Relaxed structures: amorphous Hf59La32Sr9 oxide

A learned potential made each cell by melting and quenching, and DFT then relaxed it at 0 K.

A cell of the glass, with its volume free (Hf22La12O65Sr3), relaxed in r2SCAN+rVV10:
102
Lattice="11.3016 0 0 0 11.3016 0 0 0 11.3016" pbc="T T T"
Hf 4.576 5.78 0.139
O 11.261 3.031 0.205
O 6.665 5.506 0.233
O 1.654 8.724 0.316
O 7.001 10.97 0.435
O 0.311 0.322 0.55
Hf 2.146 10.688 0.533
O 4.422 7.769 0.74
O 7.291 8.049 0.704
Hf 5.703 9.363 0.678
Sr 2.25 3.663 0.91
O 2.948 1.28 1.102
O 9.625 9.721 1.063
O 8.838 1.258 1.431
Hf 7.87 6.323 1.693
O 5.525 1.506 1.825
O 9.645 7.183 2.046
O 4.063 5.306 2.064
La 2.518 7.698 2.158
Hf 7.177 0.46 2.346
O 8.703 4.45 2.361
La 11.121 1.623 2.511
O 2.663 10.258 2.474
O 5.417 10.34 2.514
Hf 3.921 0.714 2.932
O 6.429 6.601 3.026
Hf 9.804 9.085 2.98
O 0.48 8.337 3.092
O 0.97 3.845 3.178
O 7.951 10.142 3.363
O 4.14 2.73 3.737
O 1.908 1.232 3.845
Hf 5.145 5.282 3.836
O 10.679 10.759 3.809
Sr 10.771 6.01 3.904
Hf 8.364 3.406 4.042
O 7.392 1.568 4.076
O 9.96 2.176 4.423
Hf 2.373 3.173 4.427
O 3.189 8.333 4.425
O 6.529 4.088 4.523
O 9.335 7.979 4.645
La 5.543 9.209 4.614
La 1.507 10.104 4.609
O 3.143 5.152 4.688
O 4.334 11.278 4.828
La 8.814 0.01 5.357
O 5.071 6.713 5.364
O 9.375 4.463 5.48
Hf 3.029 6.843 5.734
O 0.977 6.884 5.653
Sr 5.573 2.132 5.816
O 7.295 9.481 6.178
O 7.497 6.431 6.278
O 2.166 2.794 6.38
Hf 8.766 8.095 6.528
La 11.065 2.849 6.712
O 10.171 9.571 6.869
O 9.527 1.275 7.048
O 1.826 10.08 6.99
O 6.908 0.55 7.113
O 7.225 3.27 7.32
Hf 8.548 4.931 7.281
O 4.973 8.541 7.306
O 4.839 4.954 7.448
Hf 5.833 6.706 7.371
O 9.836 6.585 7.492
Hf 0.55 6.73 7.586
O 2.687 6.814 7.715
La 2.897 0.817 7.794
O 0.678 4.826 7.952
Hf 6.441 10.055 8.136
O 0.446 0.972 8.158
O 4.654 2.394 8.306
O 7.553 8.103 8.326
Hf 0.2 10.152 8.258
Hf 8.146 1.618 8.388
O 9.512 3.643 8.521
O 4.645 10.85 8.633
La 2.808 4.425 8.727
O 7.214 5.509 8.741
Hf 5.903 3.853 8.877
O 0.667 8.227 8.93
La 3.501 8.715 9.324
O 7.782 11.087 9.329
O 5.146 6.652 9.549
O 2.164 2.425 9.785
O 1.786 10.886 9.758
O 10.229 10.046 9.852
O 9.652 1.491 10.008
O 7.106 2.596 9.993
O 5.99 9.014 9.993
Hf 7.161 7.167 10.116
Hf 0.448 1.472 10.189
O 4.638 3.885 10.536
La 4.972 1.341 10.814
O 9.005 6.338 10.802
O 2.642 5.69 10.854
La 9.107 3.744 10.953
La 10.69 8.072 11.084
Hf 8.969 11.151 11.058
O 4.087 10.406 11.239

A cell of the glass, with its volume free (Hf22La12O65Sr3), relaxed in r2SCAN+rVV10:
102
Lattice="11.4161 0 0 0 11.4161 0 0 0 11.4161" pbc="T T T"
O 9.277 10.932 0.199
O 0.48 1.351 0.297
O 6.767 10.168 0.278
Hf 4.822 11.076 0.286
Hf 0.503 5.174 0.736
La 9.832 2.152 0.929
O 9.916 6.212 1.048
O 2.485 4.588 1.34
Hf 1.599 11.406 1.395
O 7.649 1.329 1.731
O 6.134 7.371 1.722
O 7.612 4.879 1.859
Hf 8.18 7 1.86
O 9.206 8.861 1.931
Hf 8.043 10.778 1.859
O 2.758 1.661 2.022
O 11.317 3.618 2.026
O 5.121 3.061 2.247
O 5.068 11.262 2.195
O 2.43 9.861 2.393
O 0.618 6.199 2.633
La 4.997 5.435 2.709
Hf 7.088 2.942 3.004
O 0.672 0.342 3.214
Hf 4.294 1.392 3.348
La 1.821 3.732 3.421
O 7.16 9.699 3.411
Sr 9.834 4.924 3.507
O 9 2.668 3.569
La 4.83 9.19 3.575
O 9.269 11.065 3.597
O 8.643 7.097 3.774
Hf 9.437 9.015 3.998
Hf 1.102 7.141 4.241
O 6.149 1.639 4.331
O 6.355 4.439 4.279
O 0.032 8.983 4.3
Hf 1.759 10.354 4.299
O 5.004 7.003 4.539
O 3.558 11.251 4.543
O 2.575 5.782 4.587
O 3.439 2.624 4.722
La 10.638 1.364 4.786
O 2.633 8.491 4.829
O 0.061 3.63 5.04
La 7.382 11.193 5.424
O 11.147 6.485 5.48
Sr 7.179 6.839 5.731
O 5.684 9.667 5.772
O 8.887 4.928 5.918
O 8.873 8.96 5.876
O 0.975 11.187 5.961
La 5.147 3.368 6.059
Hf 3.544 6.902 6.112
O 9.569 0.214 6.458
Hf 10.841 4.81 6.479
O 3.858 5.137 7.012
O 7.384 2.192 7.243
La 11.023 9.323 7.195
O 1.93 7.364 7.279
O 10.068 2.806 7.417
La 2.66 0.558 7.5
O 6.494 5.09 7.49
O 5.065 7.507 7.469
Hf 8.181 4.051 7.579
Hf 5.628 9.475 7.745
O 4.714 1.751 7.752
O 7.299 10.781 7.818
O 0.812 4.697 7.903
Hf 8.936 1.097 8.096
O 4.027 10.31 8.419
O 9.691 5.051 8.544
O 1.121 10.565 8.643
Hf 4.833 5.66 8.785
Hf 1.322 6.346 9.027
O 11.241 7.788 8.954
O 9.821 10.601 9.047
O 1.249 1.825 9.129
Hf 5.965 2.237 9.251
Hf 11.28 3.375 9.265
O 6.686 8.911 9.405
O 7.544 3.543 9.524
O 3.241 6.613 9.53
O 4.669 3.819 9.618
O 7.533 0.897 9.748
O 10.105 1.691 9.726
Hf 0.11 0.206 10.005
Sr 2.519 9.087 10.019
Hf 7.969 10.437 9.976
O 1.328 4.406 10.328
O 6.059 6.244 10.308
La 8.426 5.348 10.581
O 5.126 1.436 10.838
O 10.366 4.032 11.002
O 0.931 6.887 11.09
O 2.923 0.067 11.23
La 3.027 2.827 11.216
Hf 6.091 8.026 11.156
O 8.146 7.727 11.256
La 10.58 8.373 11.318
O 4.427 9.099 11.39
O 0.617 10.162 11.408

A cell of the glass, with its volume free (Hf22La12O66Sr4), relaxed in r2SCAN+rVV10:
104
Lattice="11.5193 0 0 0 11.5193 0 0 0 11.5193" pbc="T T T"
La 3.31 4.562 0.115
Hf 2.495 8.282 0.163
O 9.982 6.065 0.484
Hf 6.36 3.328 0.697
O 5.398 5.175 0.787
O 5.473 1.478 0.902
Sr 9.897 3.627 0.94
O 11.174 1.633 1.082
Hf 5.749 7.26 1.114
O 0.969 4.523 1.204
O 0.877 7.461 1.2
O 0.423 10.705 1.351
O 9.198 10.98 1.353
O 2.909 1.609 1.648
Sr 10.328 8.601 1.633
O 7.949 2.325 1.65
O 3.056 9.418 1.745
O 5.834 9.096 1.908
Sr 6.795 11.343 2.043
Hf 2.237 11.209 2.068
O 4.105 7.081 2.447
O 7.118 6.587 2.559
Hf 10.61 0.295 2.657
O 6.113 3.681 2.784
O 3.257 4.324 2.798
Hf 2.129 2.732 3.146
La 1.465 6.186 3.204
O 9.37 4.291 3.257
O 0.981 0.864 3.432
Hf 4.423 9.141 3.378
Hf 7.787 2.934 3.528
O 10.348 7.071 3.505
O 9.637 1.623 3.837
Hf 8.594 6.12 3.791
O 3.203 10.795 3.828
O 10.353 10.247 3.91
La 5.077 5.378 3.967
O 1.039 3.969 4.333
O 6.997 1.357 4.407
O 5.869 10.18 4.377
O 1.439 8.076 4.589
O 2.919 2.185 4.92
O 7.512 4.778 5.018
O 4.352 7.979 5.051
La 10.562 3.373 5.294
O 2.863 5.727 5.432
O 8.059 7.397 5.359
Sr 8.7 11.465 5.447
La 10.678 8.223 5.482
La 1.745 11.3 5.66
La 5.247 1.145 5.843
O 10.058 5.503 5.929
Hf 2.62 3.865 6.084
O 4.671 3.776 6.222
Hf 2.599 7.664 6.246
La 6.146 8.911 6.367
O 3.737 11.275 6.762
Hf 8.147 5.88 6.875
O 9.61 1.881 6.954
O 1.716 9.422 7.049
O 10.493 10.485 7.027
O 6.853 11.094 6.967
O 0.699 3.988 7.076
O 0.882 6.965 7.101
O 0.927 1.157 7.612
O 9.718 7.352 7.65
O 6.911 4.431 7.745
O 3.975 7.898 7.775
Hf 11.181 5.667 7.96
O 6.936 7.101 8.002
O 3.035 3.303 8.058
Hf 10.551 0.6 8.162
O 6.138 1.899 8.249
Hf 5.091 3.756 8.314
O 9.335 4.905 8.404
La 3.349 10.083 8.739
Hf 1.188 2.889 8.826
La 11.361 8.896 8.772
O 5.729 9.495 8.765
La 8.283 2.897 8.872
Hf 6.498 11.376 8.975
O 8.631 0.397 9.143
O 4.7 5.486 9.239
Hf 5.349 7.362 9.299
O 4.636 0.274 9.687
O 11.031 2.01 9.721
O 0.526 4.573 9.67
O 11.158 6.837 9.684
O 11.011 11.024 10.009
La 8.722 6.633 10.129
O 1.696 9.083 10.114
O 2.097 2.214 10.538
O 4.85 3.077 10.502
O 9.43 8.889 10.669
O 7.835 3.864 10.945
O 2.325 6.388 10.943
O 6.725 7.261 10.865
Hf 9.007 10.759 10.894
O 7.071 10.904 10.903
O 4.368 8.045 11.037
Hf 0.619 0.767 11.159
Hf 3.948 1.313 11.181
Hf 0.363 5.916 11.364
O 2.482 11.35 11.418

A cell of the glass, with its volume free (Hf22La12O65Sr3), relaxed in r2SCAN+rVV10:
102
Lattice="11.3437 0 0 0 11.3437 0 0 0 11.3437" pbc="T T T"
Hf 3.424 3.577 0.149
Hf 0.301 4.614 0.185
La 7.745 3.175 0.62
O 8.143 6.87 0.702
Hf 10.664 10.843 0.928
O 9.131 0.966 0.97
O 5.172 3.795 1.149
O 1.423 10.266 1.141
O 6.368 1.205 1.255
O 2.139 4.767 1.268
O 0.459 1.166 1.366
O 3.244 1.954 1.463
Sr 5.637 6.265 1.734
Hf 1.678 8.367 1.673
O 7.143 9.831 1.655
O 10.905 8.745 1.937
O 10.916 4.751 2.121
Hf 7.865 0.231 2.388
Hf 4.977 2.047 2.403
O 7.483 4.776 2.54
O 3.502 8.251 2.686
Sr 10.394 2.398 2.803
La 9.163 6.424 2.802
La 2.06 0.462 3.008
O 1.157 6.904 3.103
O 9.851 11.003 3.1
O 7.963 2.218 3.175
Hf 1.387 4.873 3.211
O 4.403 0.38 3.389
O 1.453 2.849 3.537
O 6.913 7.567 3.61
La 5.496 9.555 3.589
O 1.508 9.376 3.879
Hf 10.861 9.394 3.875
O 5.249 3.065 4.142
O 3.113 5.506 4.204
O 7.149 11.174 4.251
Hf 7.313 3.764 4.359
Hf 2.589 7.581 4.491
O 9.992 7.784 4.632
O 8.851 4.998 4.893
O 0.446 4.742 5.007
O 1.037 0.705 5.126
O 6.035 5.245 5.22
O 4.469 7.716 5.188
O 10.281 2.531 5.406
Hf 1 2.632 5.518
Hf 6.53 7.162 5.523
Hf 4.184 4.418 5.578
La 8.916 0.571 5.846
Sr 5.128 0.953 5.828
O 10.637 10.006 5.79
O 7.446 2.578 6.048
O 3.054 2.761 5.96
O 6.13 9.233 6.139
Hf 10.226 4.595 6.34
O 3.583 10.445 6.261
O 2.107 8.085 6.42
O 8.1 7.351 6.727
Hf 9.882 8.232 6.657
La 1.36 10.615 7.037
O 3.322 5.373 7.125
Hf 4.091 8.721 7.091
O 8.632 9.77 7.342
O 0.47 3.563 7.378
O 5.211 3.863 7.421
O 10.565 6.371 7.357
O 5.74 7.192 7.525
O 9.054 3.906 7.914
O 6.037 1.315 7.973
O 9.607 0.641 8.084
Hf 7.031 3.086 8.066
Hf 6.971 8.887 8.058
La 2.738 3.179 8.332
O 10.926 8.964 8.35
O 1.489 1.185 8.384
Hf 4.911 5.637 8.541
O 5.155 9.597 8.695
La 1.355 7.298 8.789
O 3.697 7.354 8.827
O 2.441 9.561 8.937
La 10.635 2.289 9.167
O 6.748 4.93 9.207
Hf 9.587 10.269 9.23
O 8.07 7.842 9.429
La 9.005 5.811 9.477
O 7.517 10.23 9.694
O 7.523 2.334 9.899
O 3.73 4.863 9.979
La 5.828 0.508 10.067
O 3.857 2.084 10.147
O 11.012 0.021 10.29
Hf 3.951 8.813 10.321
O 11.341 6.124 10.366
O 1.366 3.234 10.516
La 2.094 0.466 10.665
O 9.854 3.867 10.969
O 4.042 10.618 11.128
O 5.623 8.02 11.199
O 9.47 9.546 11.182
O 2.373 7.846 11.25
Hf 7.602 8.64 11.342

A cell of the glass, with its volume free (Hf22La12O65Sr3), relaxed in r2SCAN+rVV10:
102
Lattice="11.3754 0 0 0 11.3754 0 0 0 11.3754" pbc="T T T"
Hf 7.87 4.013 0.047
O 3.953 9.394 0.129
O 1.364 10.563 0.097
O 6.449 2.602 0.181
O 2.716 6.691 0.291
O 1.901 1.729 0.547
O 6.059 11.002 0.568
La 11.07 2.685 0.789
O 0.173 4.896 0.793
Hf 2.118 8.69 0.762
Hf 7.588 1.001 0.883
O 0.271 7.651 0.918
Sr 4.166 2.405 1.01
La 10.253 9.804 0.999
Hf 4.528 6.487 1.262
O 6.199 8.116 1.349
O 7.901 5.507 1.36
O 8.733 2.642 1.472
O 8.982 8.007 1.689
O 3.831 4.706 1.835
Hf 5.025 9.734 1.919
O 3.64 11.314 2.011
Hf 1.648 0.281 2.056
O 10.984 0.605 2.078
O 3.67 8.141 2.317
O 1.155 9.596 2.348
O 8.284 0.001 2.453
La 10.615 6.194 2.607
Hf 7.421 7.263 2.847
O 2.27 1.917 3.136
O 5.705 6.171 3.078
O 4.779 2.434 3.556
O 5.257 10.631 3.721
Hf 9.763 0.348 3.796
O 0.408 4.454 3.806
Sr 6.822 3.925 3.897
La 2.854 3.973 3.869
O 10.329 9.858 3.936
Hf 3.846 0.728 4.071
O 8.765 6.357 4.051
O 7.146 8.578 4.284
O 2.008 11.063 4.303
Hf 0.97 9.313 4.367
O 0.088 7.395 4.51
O 11.039 1.583 4.765
La 4.567 7.04 4.986
O 9.071 3.526 5.158
O 2.476 8.175 5.155
Hf 11.102 3.513 5.383
O 8.708 0.383 5.491
La 9.213 8.195 5.527
La 6.546 10.756 5.619
O 5.727 5.134 5.653
O 6.47 1.845 5.793
O 2.698 5.463 5.893
O 1.71 2.882 5.976
O 4.047 0.351 6.058
Hf 1.108 6.74 6.234
O 5.237 8.844 6.315
O 0.508 9.782 6.295
Hf 8.244 2.2 6.473
La 0.721 0.768 6.771
O 0.306 4.878 6.903
La 3.102 9.698 6.991
O 10.596 7.256 7.131
O 7.939 9.333 7.299
O 10.295 2.508 7.421
O 7.558 3.78 7.618
Hf 2.304 4.019 7.639
Hf 6.005 5.069 7.553
O 7.392 6.712 7.609
O 2.035 7.641 7.729
Sr 5.069 1.666 7.909
O 4.301 3.948 7.888
O 4.777 6.678 7.942
Hf 6.136 8.297 8.006
La 9.447 5.277 8.21
O 7.943 1.133 8.278
O 5.988 10.777 8.32
O 10.118 11.11 8.364
O 2.042 2.248 8.577
O 1.693 10.802 8.567
La 11.344 8.965 8.684
Hf 8.21 10.493 8.936
O 4.248 8.893 8.976
Hf 9.728 1.672 9.186
O 2.038 5.377 9.303
Hf 3.404 7.03 9.509
O 6.808 9.075 9.847
O 7.608 5.282 9.925
O 10.411 6.527 9.894
O 4.01 0.685 10.062
Hf 1.935 0.754 10.073
O 1.652 8.123 10.145
O 11.367 1.371 10.217
O 9.413 9.242 10.194
Hf 5.091 10.376 10.166
O 9.481 3.378 10.287
O 8.669 0.441 10.74
O 5.051 6.522 10.687
Hf 0.747 6.219 10.827
La 7.944 7.352 10.934

A cell of the glass, with its volume free (Hf22La12O66Sr4), relaxed in r2SCAN+rVV10:
104
Lattice="11.3583 0 0 0 11.3583 0 0 0 11.3583" pbc="T T T"
Hf 2.063 4.029 0.033
O 0.808 5.832 0.03
O 1.036 9.452 0.093
La 2.661 7.632 0.534
O 4.5 9.283 0.562
La 8.199 11.009 0.586
Hf 10.143 2.727 0.71
La 7.866 6.219 0.721
O 6.395 4.324 1.162
O 5.049 6.818 1.226
Sr 1.333 1.045 1.427
O 5.878 1.59 1.42
O 0.591 3.528 1.52
O 9.481 4.513 1.463
Hf 10.969 8.989 1.465
O 3.287 3.005 1.709
Hf 4.516 4.937 1.738
Hf 11.19 5.623 1.821
O 9.805 7.162 1.795
O 3.516 0.215 2.185
O 10.041 1.332 2.181
O 0.862 7.541 2.176
O 6.724 10.279 2.174
O 2.607 5.562 2.3
Hf 5.433 8.6 2.285
O 9.465 9.845 2.605
O 7.059 7.435 2.668
O 0.629 10.362 2.676
Hf 4.576 1.896 2.884
O 3.45 8.136 3.114
O 4.841 3.925 3.593
Hf 10.442 0.007 3.656
O 0.299 5.49 3.757
Hf 2.018 6.844 3.843
Sr 1.966 3.448 3.911
La 8.801 7.511 4.093
La 2.656 10.284 4.101
Hf 6.986 10.788 4.089
O 5.363 9.525 4.169
O 5.99 1.234 4.317
O 0.532 1.319 4.327
O 8.666 0.539 4.498
O 3.393 1.377 4.528
Sr 8.036 2.928 4.964
O 1.116 8.207 5.005
O 9.096 5.165 5.204
O 7.962 9.399 5.215
O 2.547 5.528 5.303
O 6.885 6.739 5.63
La 4.945 5.172 5.7
O 11.001 10.492 5.703
Hf 4.706 0.961 6.008
La 11.261 5.051 6.048
O 3.881 10.378 6.098
Hf 0.354 1.29 6.382
O 9.776 2.1 6.447
O 9.875 7.384 6.402
La 5.828 8.712 6.42
O 6.461 11.197 6.462
O 4.812 2.856 6.648
O 1.131 3.114 6.603
Hf 0.165 8.546 6.782
La 8.984 10.974 6.827
O 7.08 4.368 6.939
O 4.21 7.142 6.872
Hf 8.259 6.014 6.958
O 2.09 0.592 7.071
O 1.935 8.824 7.631
O 0.699 6.576 7.806
O 9.828 4.916 8.017
Hf 3.096 10.364 8.01
O 4.417 0.749 8.135
O 4.28 4.854 8.144
Hf 2.802 6.381 8.102
O 7.168 1.816 8.241
O 10.906 0.671 8.297
O 7.581 7.421 8.309
La 2.735 2.588 8.445
Hf 5.896 3.562 8.407
O 10.548 9.356 8.461
Hf 6.271 0.023 8.661
La 9.319 2.664 8.735
O 4.978 9.688 8.661
O 7.943 10.233 8.794
O 1.778 4.698 9.264
Hf 11.181 5.537 9.499
Hf 8.881 8.479 9.553
O 3.171 7.371 9.673
O 2.155 11.009 9.684
O 7.191 4.207 9.821
Sr 5.512 7.702 9.944
Hf 0.124 10.744 9.91
O 5.012 2.585 9.972
O 9.788 6.792 10.194
O 10.736 3.72 10.322
O 6.337 0.27 10.615
O 2.233 2.219 10.668
O 7.556 8.375 11.05
O 9.919 9.676 11.042
O 10.937 0.91 11.067
O 8.423 2.081 11.192
La 4.136 0.128 11.293
Hf 6.526 2.783 11.272
O 3.773 4.94 11.253
